Relaxed point defects in Hf4N5 (I4/m)

Each is one defect in a periodic cell, named by the atoms that it adds and removes. Nearby atoms may have rearranged, and its site needn't be the most stable one. Unless it was free, the lattice is the bulk crystal's, which may come from another functional.

One N vacancy (Hf32N39), relaxed in r2SCAN:
71
Lattice="-7.1528 7.1528 0 7.1528 0 8.8281 14.3056 14.3056 17.6562" pbc="T T T"
N 0.78 2.267 2.207
Hf -2.825 5.64 2.225
N 2.796 1.311 4.407
N 1.311 4.357 4.422
Hf -0.734 5.082 4.419
Hf -2.071 7.886 4.419
N 4.885 0.78 6.621
N 3.576 3.576 6.617
Hf 1.497 4.317 6.621
Hf 4.328 5.64 6.604
N 2.267 6.373 6.621
N 0.78 9.42 6.621
Hf -1.497 9.989 6.621
N 5.856 2.754 8.828
Hf 6.423 5.121 8.828
N 4.318 5.833 8.828
Hf 2.249 6.352 8.828
N 7.153 7.153 8.828
Hf 5.121 7.883 8.828
N 2.754 8.45 8.828
Hf 0.8 9.401 8.828
N 1.32 11.471 8.828
N 6.384 4.881 11.036
N 4.881 7.922 11.036
Hf 2.836 8.65 11.035
N 7.922 9.425 11.036
N 3.576 10.729 11.039
Hf 4.317 12.809 11.035
N 2.272 13.536 11.036
Hf 8.666 4.328 11.053
Hf 5.64 9.978 11.053
Hf 9.224 6.419 13.247
N 7.153 7.153 13.239
N 9.949 8.463 13.25
Hf 7.886 9.224 13.247
N 5.842 9.949 13.25
N 8.463 11.509 13.235
Hf 6.419 12.235 13.238
N 4.357 12.995 13.235
N 7.153 14.306 13.246
Hf 5.082 15.039 13.238
N 12.034 7.922 15.448
Hf 9.989 8.65 15.449
N 10.729 10.729 15.445
Hf 8.666 11.481 15.432
N 6.384 12.034 15.448
Hf 11.47 12.809 15.449
N 9.425 13.536 15.448
N 7.922 16.578 15.448
Hf 5.64 17.131 15.432
N 12.986 9.988 17.656
Hf 13.505 12.057 17.656
N 11.551 13.009 17.656
Hf 9.185 13.576 17.656
Hf 12.057 15.106 17.656
N 9.988 15.625 17.656
Hf 7.883 16.338 17.656
N 8.45 18.704 17.656
Hf 15.803 11.47 19.863
N 13.526 12.038 19.863
N 12.038 15.085 19.863
Hf 9.978 15.819 19.881
Hf 12.809 17.141 19.863
N 10.729 17.882 19.867
N 9.42 20.679 19.863
Hf 16.377 13.572 22.066
Hf 15.039 16.377 22.066
N 12.995 17.102 22.063
N 11.509 20.148 22.078
Hf 17.131 15.819 24.26
N 13.526 19.191 24.278
